Relaxed structures from a DFT study of an O vacancy holding one H in amorphous InGaZnO4 (cooled at 3 K/ps)

They can include metastable forms and reference structures, such as a clean host or a free molecule. Learned potentials proposed many of the starting structures, and made any amorphous part.

A periodic cell (Ga24HIn24O95Zn24, charge -1), relaxed in HSE06:
168
Lattice="12.854 0 0 0 12.854 0 0 0 12.854" pbc="T T T"
In 3.419 3.98 0.016
O 0.186 7.878 0.124
In 6.091 11.902 0.348
O 10.296 0.244 0.471
O 12.566 2.362 0.539
O 5.154 2.811 0.65
Zn 1.175 6.202 0.737
In 11.761 11.61 0.738
O 1.783 12.774 0.745
Ga 11.907 4.045 0.855
Ga 1.749 8.854 1.036
O 10.523 10.022 0.998
O 7.873 10.899 1.02
O 7.326 6.954 1.095
O 10.275 7.226 1.091
In 3.644 0.947 1.229
Ga 11.65 8.559 1.199
In 5.497 6.026 1.254
O 0.341 10.105 1.317
Zn 9.712 1.765 1.513
O 7.891 2.644 1.459
O 2.472 2.692 1.457
In 7.057 8.939 1.63
Zn 8.614 4.523 1.697
O 3.509 5.256 1.727
O 2.883 10.137 1.821
O 10.442 3.62 1.915
O 0.1 5.12 1.855
O 5.523 0.362 1.982
In 0.787 1.604 2.122
O 4.875 7.878 2.118
O 1.752 7.421 2.255
O 5.781 10.442 2.46
O 12.507 12.605 2.463
In 6.011 2.638 2.591
Zn 8.974 10.849 2.664
In 1.426 11.382 2.659
O 6.149 4.781 2.783
Ga 4.282 9.506 2.775
Zn 3.404 6.783 3.01
O 2.36 0.357 3.113
Zn 2.937 3.95 3.131
O 11.846 8.261 3.092
O 8.606 8.917 3.082
In 10.012 7.053 3.224
O 10.197 1.106 3.337
O 8.659 5.505 3.392
Zn 6.068 12.096 3.535
O 4.189 2.542 3.635
In 0.367 6.311 3.641
O 0.008 2.534 3.81
Ga 11.372 12.664 3.893
In 11.098 3.621 3.958
O 10.494 10.99 4.043
O 7.94 12.097 3.97
Ga 6.975 5.74 4.122
O 11.362 5.637 4.197
Ga 3.49 1.041 4.379
O 6.835 2.095 4.401
O 0.516 10.478 4.424
O 1.789 4.809 4.479
O 3.701 9.454 4.513
Ga 11.604 9.476 4.524
In 8.632 1.309 4.634
O 6.714 7.502 4.67
O 4.527 12.407 4.733
O 3.972 6.396 4.75
Zn 8.281 8.555 4.985
O 1.186 7.45 5.195
O 10.185 7.989 5.211
Zn 1.867 9.2 5.167
O 12.082 0.106 5.542
O 9.911 2.899 5.486
Zn 0.994 3.017 5.455
Zn 8.931 11.401 5.488
O 6.671 4.943 5.748
In 4.915 8.046 5.672
O 2.452 1.631 5.752
Ga 2.442 6.184 5.838
Zn 6.36 3.054 5.957
Ga 4.009 11.272 6.072
O 9.196 0.249 6.341
O 11.72 9.855 6.371
Zn 10.977 1.292 6.529
O 8.562 9.816 6.534
O 5.304 10.045 6.481
In 0.24 11.466 6.531
Zn 10.574 6.752 6.648
O 2.285 10.676 6.606
O 3.46 7.412 7.096
O 4.986 2.611 7.172
Ga 3.483 1.61 7.262
O 11.335 5.184 7.339
O 1.503 5.572 7.335
Ga 6.884 5.875 7.294
Ga 0.116 4.302 7.35
In 9.605 3.93 7.502
O 6.263 7.656 7.479
Ga 10.262 9.623 7.487
O 3.979 12.634 7.458
H 0.4 0.881 7.575
O 7.7 2.709 7.583
O 8.676 5.862 7.607
In 6.818 9.81 7.78
Zn 8.146 0.799 7.886
O 10.757 2.288 8.055
O 6.929 12.008 8.22
O 10.252 7.992 8.313
O 10.221 11.11 8.516
O 2.607 2.368 8.621
O 5.8 5.157 8.638
Zn 1.631 6.955 8.623
O 0.432 11.436 8.618
In 4.624 7.028 8.769
In 2.338 10.671 8.816
Ga 5.224 12.343 8.829
In 6.053 2.976 8.916
In 0.684 1.629 9.145
Zn 8.763 6.942 9.286
O 1.999 8.703 9.296
O 0.56 3.878 9.476
Zn 2.693 4.066 9.508
O 4.305 10.89 9.528
Zn 8.561 11.47 9.532
O 8.834 0.716 9.714
O 5.185 1.109 9.679
O 9.695 3.931 9.719
O 3.11 5.946 9.713
O 7.528 9.743 9.668
Ga 10.156 2.084 9.808
Zn 11.261 7.75 10.031
In 11.648 11.449 10.023
O 0.149 6.78 10.12
O 11.774 1.075 10.19
O 7.149 6.992 10.333
O 2.038 0.581 10.538
O 4.834 8.284 10.467
O 11.907 9.457 10.66
Ga 3.741 1.279 10.833
O 6.747 3.526 10.759
Zn 6.312 5.377 10.83
Ga 0.295 5.093 10.857
O 9.878 6.678 10.951
Ga 6.683 8.721 10.974
O 3.529 3.075 11.05
In 0.915 8.7 11.076
Ga 3.99 9.827 11.215
O 2.248 10.623 11.196
O 9.683 11.532 11.194
Ga 9.92 4.785 11.279
Zn 3.387 6.706 11.499
Ga 9.103 0.376 11.743
O 9.764 2.159 11.731
O 12.637 12.08 11.809
O 11.681 4.636 11.947
Ga 1.642 12.238 11.874
O 1.769 5.246 12.045
Zn 11.691 1.339 12.094
O 5.58 10.112 12.143
O 7.336 0.439 12.231
O 4.873 5.609 12.176
O 4.293 0.164 12.253
O 2.742 8.369 12.307
O 8.09 8.666 12.257
In 6.922 2.443 12.437
Zn 9.136 10.248 12.496
O 8.703 5.067 12.645
Ga 8.854 6.984 12.713

A periodic cell (Ga24HIn24O95Zn24, charge +1), relaxed in r2SCAN:
168
Lattice="12.854 0 0 0 12.854 0 0 0 12.854" pbc="T T T"
O 0.258 7.828 0.127
In 6.128 11.86 0.424
O 10.292 0.239 0.494
O 12.608 2.413 0.483
O 5.208 2.786 0.603
In 11.77 11.578 0.728
Zn 1.389 6.147 0.824
O 1.792 12.786 0.759
Ga 11.934 4.088 0.882
Ga 1.778 8.851 1.028
O 10.553 9.96 0.978
O 7.939 10.881 1.034
O 10.317 7.155 1.089
O 7.393 6.893 1.171
Ga 11.696 8.5 1.185
In 3.676 0.929 1.273
In 5.526 6.016 1.258
O 0.364 10.091 1.306
O 2.51 2.697 1.41
O 7.929 2.634 1.538
Zn 9.715 1.744 1.573
In 7.081 8.914 1.649
Zn 8.632 4.533 1.701
O 3.482 5.291 1.687
O 2.921 10.154 1.796
O 10.458 3.618 1.9
O 0.174 5.126 1.872
O 5.56 0.382 2.042
In 0.806 1.59 2.06
O 4.93 7.9 2.137
O 1.806 7.459 2.302
O 5.806 10.479 2.456
O 12.51 12.601 2.463
In 6.018 2.611 2.6
Zn 9.032 10.829 2.668
In 1.435 11.364 2.665
O 6.122 4.756 2.801
Ga 4.306 9.533 2.779
Zn 3.458 6.798 3.02
O 2.382 0.344 3.111
Zn 2.943 3.956 3.078
O 11.882 8.221 3.093
O 8.652 8.901 3.092
In 10.021 7.018 3.229
O 10.235 1.158 3.396
O 8.687 5.436 3.432
O 4.17 2.547 3.639
In 0.369 6.325 3.646
Zn 6.105 12.107 3.585
O 0.011 2.506 3.763
Ga 11.411 12.69 3.925
In 11.066 3.577 3.957
O 7.982 12.09 3.967
Ga 6.987 5.702 4.129
O 10.532 10.999 4.067
O 11.379 5.597 4.235
Ga 3.52 1.016 4.366
O 0.528 10.448 4.423
O 6.767 2.024 4.454
O 1.82 4.759 4.5
Ga 11.608 9.443 4.534
O 3.704 9.514 4.539
In 8.604 1.295 4.653
O 4.008 6.376 4.747
O 6.748 7.475 4.663
O 4.566 12.404 4.786
Zn 8.3 8.542 4.989
O 1.207 7.392 5.245
O 10.223 7.997 5.207
Zn 1.857 9.144 5.18
Zn 1.068 2.975 5.308
O 9.907 2.874 5.542
Zn 8.954 11.372 5.488
O 12.131 0.159 5.587
In 4.949 8.014 5.685
O 2.439 1.537 5.754
O 6.667 4.893 5.753
Ga 2.492 6.134 5.855
Zn 6.296 3.022 5.986
Ga 3.992 11.137 5.99
O 9.19 0.221 6.365
O 11.769 9.828 6.4
O 8.598 9.792 6.54
O 5.331 9.993 6.491
In 0.27 11.438 6.483
Zn 10.911 1.245 6.569
Zn 10.544 6.747 6.642
O 2.264 10.608 6.615
Ga 0.084 4.338 7.096
O 3.472 7.351 7.117
Ga 3.546 1.426 7.217
O 4.884 2.622 7.222
O 11.348 5.172 7.295
Ga 6.925 5.833 7.286
O 1.534 5.483 7.368
In 9.617 3.893 7.498
O 6.306 7.618 7.471
Ga 10.292 9.612 7.498
O 3.933 12.498 7.5
O 7.679 2.666 7.584
H 1.765 2.786 7.614
O 8.721 5.848 7.593
In 6.856 9.754 7.792
Zn 8.078 0.751 7.875
O 10.907 2.28 8.103
O 6.943 11.959 8.206
O 2.261 2.302 8.319
O 10.261 7.973 8.314
O 10.263 11.127 8.498
O 5.838 5.119 8.634
Zn 1.671 6.991 8.571
O 0.526 11.958 8.569
In 4.694 6.987 8.786
In 2.336 10.781 8.827
Ga 5.251 12.252 8.841
In 6.044 2.964 8.947
O 1.864 8.794 9.189
Zn 8.762 6.975 9.276
Zn 8.592 11.438 9.525
O 5.148 1.064 9.609
In 0.62 1.629 9.552
Zn 2.638 4.128 9.635
O 4.332 10.842 9.571
O 8.81 0.68 9.694
O 9.697 3.916 9.706
O 3.108 5.989 9.715
O 7.577 9.716 9.691
Ga 10.081 2.067 9.801
O 0.678 3.758 9.766
Zn 11.285 7.732 10.021
In 11.668 11.476 10.018
O 0.173 6.754 10.113
O 11.667 1.026 10.276
O 7.139 6.997 10.298
O 4.831 8.258 10.484
O 2.131 0.618 10.601
O 11.938 9.468 10.587
O 6.799 3.51 10.76
Ga 3.885 1.223 10.938
O 3.637 3.043 10.915
Zn 6.408 5.359 10.855
O 9.878 6.682 10.948
Ga 0.313 5.125 10.965
Ga 6.684 8.719 10.999
In 0.934 8.676 11.062
Ga 4.004 9.816 11.249
O 2.25 10.636 11.159
O 9.706 11.503 11.203
Ga 9.921 4.795 11.264
Zn 3.466 6.743 11.501
O 9.643 2.143 11.743
Ga 9.068 0.312 11.762
O 12.676 12.073 11.8
Ga 1.673 12.216 11.909
O 11.661 4.669 11.98
O 1.856 5.243 12.059
O 7.313 0.417 12.247
Zn 11.554 1.396 12.192
O 4.921 5.592 12.159
O 5.612 10.073 12.169
O 4.321 0.071 12.308
O 2.794 8.404 12.293
O 8.08 8.627 12.299
In 7.083 2.475 12.46
Zn 9.159 10.194 12.487
O 8.668 5.024 12.62
Ga 8.872 6.953 12.735
In 3.505 3.954 12.809

A periodic cell (Ga24HIn24O95Zn24, charge +1), relaxed in HSE06:
168
Lattice="12.854 0 0 0 12.854 0 0 0 12.854" pbc="T T T"
O 0.242 7.851 0.132
In 6.131 11.862 0.404
O 10.293 0.228 0.491
O 12.613 2.396 0.476
O 5.194 2.78 0.625
In 11.775 11.583 0.731
Zn 1.329 6.176 0.815
O 1.806 12.783 0.752
Ga 11.933 4.061 0.885
Ga 1.775 8.857 1.039
O 10.564 9.976 0.973
O 7.924 10.881 1.032
O 7.364 6.929 1.137
O 10.302 7.181 1.097
Ga 11.683 8.51 1.191
In 3.68 0.927 1.272
In 5.527 6.022 1.275
O 0.373 10.108 1.302
O 2.513 2.681 1.415
O 7.917 2.629 1.508
Zn 9.704 1.726 1.574
In 7.089 8.924 1.648
Zn 8.64 4.519 1.693
O 3.514 5.27 1.714
O 2.906 10.14 1.837
O 10.461 3.594 1.906
O 0.159 5.118 1.866
O 5.559 0.367 2.021
In 0.811 1.582 2.049
O 4.913 7.886 2.143
O 1.793 7.449 2.294
O 5.805 10.455 2.447
O 12.513 12.6 2.461
In 6.027 2.615 2.604
Zn 9.011 10.84 2.679
In 1.43 11.366 2.666
O 6.152 4.755 2.793
Ga 4.308 9.518 2.786
Zn 3.446 6.791 3.021
O 2.376 0.337 3.104
Zn 2.969 3.944 3.093
O 11.874 8.23 3.092
O 8.641 8.911 3.089
In 10.033 7.018 3.228
O 10.219 1.127 3.396
O 8.686 5.462 3.407
O 4.187 2.518 3.628
In 0.379 6.305 3.642
Zn 6.1 12.09 3.563
O 0 2.494 3.74
Ga 11.419 12.688 3.927
In 11.073 3.575 3.951
O 7.971 12.091 3.977
Ga 6.999 5.701 4.131
O 10.534 11.003 4.066
O 11.391 5.587 4.2
Ga 3.52 0.996 4.356
O 6.797 2.054 4.446
O 0.526 10.447 4.421
O 1.823 4.759 4.49
Ga 11.598 9.446 4.523
O 3.723 9.488 4.545
In 8.609 1.294 4.657
O 6.743 7.465 4.679
O 4 6.377 4.754
O 4.555 12.38 4.763
Zn 8.295 8.54 4.979
O 1.215 7.391 5.219
O 10.207 7.981 5.195
Zn 1.867 9.147 5.158
Zn 1.071 2.957 5.279
O 9.911 2.879 5.522
Zn 8.962 11.381 5.488
O 12.134 0.138 5.594
O 2.462 1.554 5.741
In 4.947 8.003 5.691
O 6.679 4.898 5.755
Ga 2.49 6.143 5.853
Zn 6.294 3.028 5.987
Ga 4.001 11.139 5.997
O 9.189 0.23 6.36
O 11.751 9.817 6.384
O 8.595 9.797 6.536
O 5.324 9.983 6.504
In 0.262 11.408 6.48
Zn 10.917 1.254 6.557
O 2.274 10.615 6.606
Zn 10.507 6.76 6.663
Ga 0.066 4.37 7.027
O 3.485 7.339 7.121
Ga 3.542 1.448 7.217
O 4.884 2.638 7.236
O 11.326 5.173 7.265
O 1.51 5.5 7.348
Ga 6.916 5.835 7.291
In 9.611 3.894 7.5
O 6.303 7.617 7.479
Ga 10.286 9.613 7.494
O 3.96 12.526 7.465
O 7.675 2.665 7.59
H 1.742 2.787 7.624
O 8.709 5.838 7.608
In 6.858 9.763 7.779
Zn 8.092 0.749 7.884
O 10.861 2.289 8.088
O 6.935 11.962 8.216
O 2.236 2.296 8.315
O 10.253 7.982 8.318
O 10.267 11.112 8.507
O 5.837 5.122 8.641
Zn 1.67 6.969 8.592
O 0.512 11.821 8.557
In 4.696 6.997 8.787
In 2.322 10.729 8.809
Ga 5.238 12.265 8.826
In 6.06 2.97 8.942
O 1.89 8.765 9.217
Zn 8.758 6.963 9.291
Zn 8.598 11.427 9.53
O 5.133 1.075 9.601
O 4.299 10.864 9.55
O 8.828 0.682 9.696
In 0.665 1.718 9.655
O 9.704 3.924 9.718
Zn 2.672 4.148 9.679
O 3.128 6 9.726
O 7.561 9.713 9.672
Ga 10.098 2.074 9.799
O 0.722 3.792 9.825
Zn 11.287 7.747 10.024
In 11.686 11.464 10.005
O 0.174 6.763 10.133
O 11.713 1.043 10.238
O 7.134 6.99 10.317
O 4.832 8.269 10.479
O 2.134 0.614 10.613
O 11.96 9.472 10.589
O 6.767 3.493 10.777
Ga 3.887 1.22 10.944
Zn 6.393 5.353 10.873
O 9.886 6.689 10.948
O 3.605 3.031 10.965
Ga 0.322 5.154 11.001
Ga 6.688 8.721 10.992
In 0.941 8.68 11.071
Ga 4.005 9.83 11.227
O 2.25 10.635 11.165
O 9.712 11.509 11.197
Ga 9.932 4.808 11.27
Zn 3.482 6.757 11.517
Ga 9.079 0.321 11.745
O 9.695 2.125 11.725
O 12.664 12.089 11.801
Ga 1.662 12.206 11.909
O 11.668 4.675 11.994
O 1.869 5.268 12.082
O 5.607 10.098 12.142
O 7.325 0.415 12.239
Zn 11.565 1.363 12.18
O 4.917 5.589 12.187
O 4.342 0.092 12.314
O 2.778 8.409 12.301
O 8.091 8.641 12.277
In 7.022 2.444 12.465
Zn 9.163 10.21 12.495
O 8.687 5.05 12.626
Ga 8.869 6.97 12.733
In 3.497 3.962 12.843

A periodic cell (Ga24HIn24O95Zn24, charge +1), relaxed in r2SCAN:
168
Lattice="12.854 0 0 0 12.854 0 0 0 12.854" pbc="T T T"
O 0.239 7.838 0.103
In 6.052 11.812 0.424
O 12.478 2.315 0.598
O 5.128 2.781 0.641
Zn 1.292 6.159 0.774
In 11.738 11.574 0.8
O 1.786 12.77 0.804
Ga 11.913 4.064 0.858
O 10.557 9.912 0.908
O 7.89 10.805 0.932
Ga 1.771 8.847 1.013
O 10.001 12.792 1.009
O 10.318 7.124 1.084
In 5.513 6.011 1.242
O 7.399 6.87 1.176
Ga 11.682 8.472 1.172
In 3.654 0.958 1.293
O 0.373 10.111 1.284
O 2.448 2.71 1.435
O 7.908 2.627 1.474
Zn 9.79 1.791 1.58
Zn 8.595 4.53 1.678
O 3.481 5.278 1.693
In 7.087 8.893 1.673
O 2.926 10.137 1.775
O 10.436 3.656 1.909
O 0.141 5.107 1.864
O 5.547 0.389 2.034
O 4.939 7.896 2.122
In 0.79 1.616 2.17
O 1.783 7.438 2.268
O 5.801 10.487 2.444
Zn 9.037 10.929 2.532
O 12.531 12.61 2.489
In 6.002 2.63 2.603
In 1.459 11.371 2.652
O 6.135 4.766 2.791
Ga 4.309 9.524 2.767
Zn 3.44 6.801 2.997
O 2.381 0.353 3.148
Zn 2.911 3.962 3.102
O 11.873 8.226 3.078
O 8.679 8.952 3.081
In 10.017 7.029 3.232
O 8.687 5.444 3.418
O 10.309 1.263 3.468
O 4.153 2.556 3.64
Zn 6.08 12.119 3.572
In 0.366 6.308 3.652
O 0.02 2.567 3.859
O 7.98 12.123 3.883
Ga 11.4 12.689 3.915
In 11.06 3.611 3.977
O 10.525 11.011 4.021
Ga 6.991 5.73 4.114
O 11.368 5.627 4.275
Ga 3.507 1.043 4.412
O 6.758 2.061 4.443
O 0.53 10.444 4.403
O 1.801 4.761 4.528
O 3.715 9.508 4.519
Ga 11.599 9.452 4.522
In 8.576 1.306 4.57
O 6.751 7.508 4.635
O 3.998 6.395 4.728
O 4.573 12.43 4.802
Zn 8.318 8.56 4.974
Zn 1.878 9.15 5.148
O 1.202 7.411 5.226
O 10.241 7.999 5.225
Zn 8.938 11.37 5.4
Zn 1.034 3.012 5.469
O 12.152 0.167 5.566
O 9.873 2.922 5.564
O 6.678 4.93 5.745
In 4.946 8.028 5.678
O 2.412 1.554 5.788
Ga 2.479 6.14 5.835
Zn 6.311 3.063 5.979
Ga 4.005 11.191 6.031
O 9.176 0.231 6.28
Zn 10.865 1.301 6.358
O 11.746 9.886 6.386
In 0.297 11.447 6.434
O 8.588 9.829 6.515
O 5.308 10 6.508
Zn 10.638 6.699 6.629
O 2.271 10.613 6.599
O 3.476 7.353 7.11
O 4.968 2.547 7.211
Ga 3.497 1.508 7.267
Ga 6.916 5.853 7.293
O 11.341 5.099 7.395
O 1.549 5.523 7.356
In 9.522 3.929 7.521
Ga 0.18 4.287 7.473
O 6.301 7.633 7.465
Ga 10.272 9.65 7.486
O 3.893 12.525 7.529
O 7.694 2.705 7.568
O 8.707 5.871 7.627
Zn 8.042 0.747 7.771
In 6.858 9.791 7.791
O 10.746 2.17 8.052
O 6.892 11.975 8.156
H 11.576 2.631 8.25
O 10.266 7.996 8.28
O 2.477 2.295 8.53
Zn 1.721 7.025 8.546
O 10.222 11.134 8.537
O 0.573 12.03 8.531
O 5.845 5.094 8.633
In 4.691 6.957 8.778
In 2.363 10.8 8.805
Ga 5.229 12.286 8.854
In 6.064 2.93 8.956
In 0.809 1.389 9.236
O 1.882 8.823 9.178
Zn 8.758 7.039 9.267
O 0.546 3.859 9.485
Zn 2.664 4.027 9.48
O 8.72 0.687 9.566
O 4.31 10.875 9.613
Zn 8.548 11.541 9.59
O 5.194 1.06 9.697
O 3.102 5.922 9.691
O 7.559 9.768 9.709
O 9.745 3.757 9.781
Ga 9.998 1.912 9.959
Zn 11.3 7.779 9.965
In 11.638 11.52 10.02
O 11.794 1.056 10.066
O 0.175 6.799 10.08
O 7.115 6.992 10.257
O 4.805 8.248 10.451
O 11.954 9.523 10.56
O 2.103 0.561 10.666
O 6.83 3.482 10.781
Ga 0.326 5.126 10.848
Zn 6.411 5.341 10.848
Ga 3.832 1.23 10.932
O 9.915 6.682 10.893
O 3.584 3.046 10.976
In 0.932 8.685 11.043
Ga 6.654 8.712 10.976
Ga 9.977 4.828 11.225
Ga 3.965 9.784 11.244
O 2.187 10.617 11.188
O 9.729 11.532 11.265
Zn 3.441 6.699 11.467
O 9.912 1.774 11.875
O 11.712 4.609 11.93
O 12.591 12.215 11.869
Zn 11.909 1.335 11.991
O 1.8 5.236 12.029
Ga 1.649 12.189 11.968
O 4.918 5.583 12.148
Ga 9.102 0.122 12.232
O 8.077 8.558 12.243
O 5.57 10.029 12.166
O 4.309 0.096 12.331
O 7.3 0.354 12.26
O 2.782 8.371 12.272
Zn 9.169 10.087 12.418
In 6.911 2.371 12.462
O 8.721 5.021 12.585
Ga 8.872 6.925 12.738
In 3.436 3.969 12.821

A periodic cell (Ga24HIn24O95Zn24, charge +1), relaxed in HSE06:
168
Lattice="12.854 0 0 0 12.854 0 0 0 12.854" pbc="T T T"
O 0.214 7.871 0.105
In 6.058 11.812 0.405
O 12.506 2.309 0.59
O 5.12 2.778 0.656
Zn 1.215 6.186 0.748
In 11.741 11.591 0.804
O 1.806 12.758 0.8
Ga 11.912 4.038 0.858
O 10.559 9.945 0.929
O 7.866 10.788 0.948
Ga 1.76 8.848 1.02
O 10.005 12.8 0.982
O 7.362 6.924 1.134
O 10.302 7.161 1.092
Ga 11.669 8.497 1.186
In 3.66 0.956 1.286
In 5.509 6.022 1.254
O 0.374 10.129 1.283
O 7.895 2.626 1.449
O 2.456 2.693 1.446
Zn 9.767 1.774 1.596
Zn 8.607 4.517 1.671
O 3.515 5.253 1.72
In 7.079 8.9 1.71
O 2.905 10.117 1.814
O 10.441 3.629 1.917
O 0.123 5.101 1.855
O 5.545 0.371 2.011
O 4.919 7.884 2.139
In 0.797 1.619 2.171
O 1.765 7.42 2.252
O 5.788 10.465 2.45
Zn 9.03 10.923 2.546
O 12.533 12.618 2.487
In 6.009 2.641 2.6
In 1.455 11.379 2.645
O 6.165 4.772 2.776
Ga 4.3 9.509 2.782
Zn 3.421 6.788 2.997
O 2.374 0.351 3.142
Zn 2.938 3.949 3.122
O 11.865 8.241 3.082
O 8.671 8.955 3.095
In 10.035 7.032 3.235
O 8.686 5.479 3.389
O 10.294 1.237 3.477
O 4.175 2.532 3.637
In 0.378 6.28 3.647
Zn 6.077 12.106 3.552
O 0.013 2.558 3.853
O 7.974 12.123 3.895
Ga 11.41 12.687 3.918
In 11.07 3.608 3.977
O 10.531 11.015 4.03
Ga 7.001 5.734 4.112
O 11.377 5.618 4.236
Ga 3.508 1.026 4.402
O 6.793 2.097 4.427
O 0.531 10.452 4.403
O 1.802 4.759 4.523
O 3.723 9.488 4.533
Ga 11.596 9.455 4.522
In 8.579 1.296 4.582
O 6.744 7.503 4.647
O 3.984 6.399 4.737
O 4.563 12.409 4.783
Zn 8.319 8.548 4.983
Zn 1.879 9.153 5.131
O 1.206 7.409 5.197
O 10.239 7.987 5.226
Zn 8.95 11.376 5.404
Zn 1.032 3 5.473
O 12.153 0.154 5.572
O 9.884 2.925 5.556
O 6.695 4.937 5.742
In 4.941 8.016 5.687
O 2.441 1.567 5.779
Ga 2.469 6.146 5.836
Zn 6.317 3.071 5.976
Ga 4.012 11.193 6.037
O 9.178 0.238 6.282
Zn 10.869 1.31 6.352
O 11.743 9.887 6.383
In 0.297 11.436 6.425
O 8.59 9.833 6.518
O 5.301 9.992 6.516
O 2.272 10.627 6.598
Zn 10.622 6.709 6.663
O 3.488 7.343 7.121
O 4.978 2.563 7.219
Ga 3.509 1.525 7.264
O 1.526 5.545 7.343
Ga 6.914 5.854 7.293
O 11.331 5.092 7.389
In 9.53 3.929 7.524
Ga 0.178 4.296 7.494
O 6.298 7.629 7.466
Ga 10.273 9.65 7.487
O 3.918 12.546 7.501
O 7.704 2.707 7.577
O 8.701 5.859 7.638
Zn 8.051 0.744 7.785
In 6.855 9.798 7.777
O 10.754 2.179 8.052
H 11.589 2.627 8.234
O 6.885 11.979 8.165
O 10.265 8.004 8.286
O 2.468 2.274 8.534
O 10.233 11.124 8.545
O 0.587 12.011 8.515
O 5.847 5.094 8.629
Zn 1.731 7.014 8.565
In 4.697 6.952 8.781
In 2.355 10.775 8.791
Ga 5.219 12.299 8.845
In 6.08 2.94 8.951
In 0.829 1.321 9.209
O 1.877 8.823 9.185
Zn 8.753 7.022 9.28
O 0.554 3.895 9.488
Zn 2.644 4.013 9.516
O 8.746 0.682 9.571
O 4.284 10.894 9.594
Zn 8.551 11.529 9.587
O 5.177 1.076 9.684
O 3.115 5.919 9.694
O 7.538 9.767 9.684
O 9.744 3.756 9.789
Ga 10.021 1.913 9.945
O 11.823 1.042 10.04
Zn 11.303 7.786 9.97
In 11.627 11.514 10.033
O 0.181 6.813 10.106
O 7.099 6.982 10.26
O 4.804 8.256 10.443
O 11.973 9.533 10.55
O 2.104 0.548 10.67
O 6.794 3.469 10.796
Ga 3.823 1.236 10.929
Ga 0.325 5.136 10.857
Zn 6.389 5.336 10.866
O 9.924 6.676 10.882
O 3.545 3.04 11.016
In 0.936 8.695 11.046
Ga 6.659 8.711 10.964
Ga 9.981 4.832 11.229
Ga 3.966 9.79 11.223
O 2.194 10.614 11.192
O 9.726 11.529 11.264
Zn 3.435 6.696 11.474
O 9.952 1.77 11.849
O 11.713 4.609 11.936
O 12.59 12.211 11.873
Zn 11.928 1.333 11.977
O 1.797 5.245 12.041
Ga 1.648 12.18 11.968
O 5.565 10.051 12.14
Ga 9.118 0.142 12.202
O 4.906 5.583 12.173
O 8.108 8.566 12.187
O 4.33 0.125 12.328
O 7.315 0.354 12.259
O 2.761 8.371 12.274
Zn 9.164 10.102 12.446
In 6.867 2.346 12.463
O 8.737 5.05 12.594
Ga 8.868 6.947 12.738
In 3.424 3.974 12.849
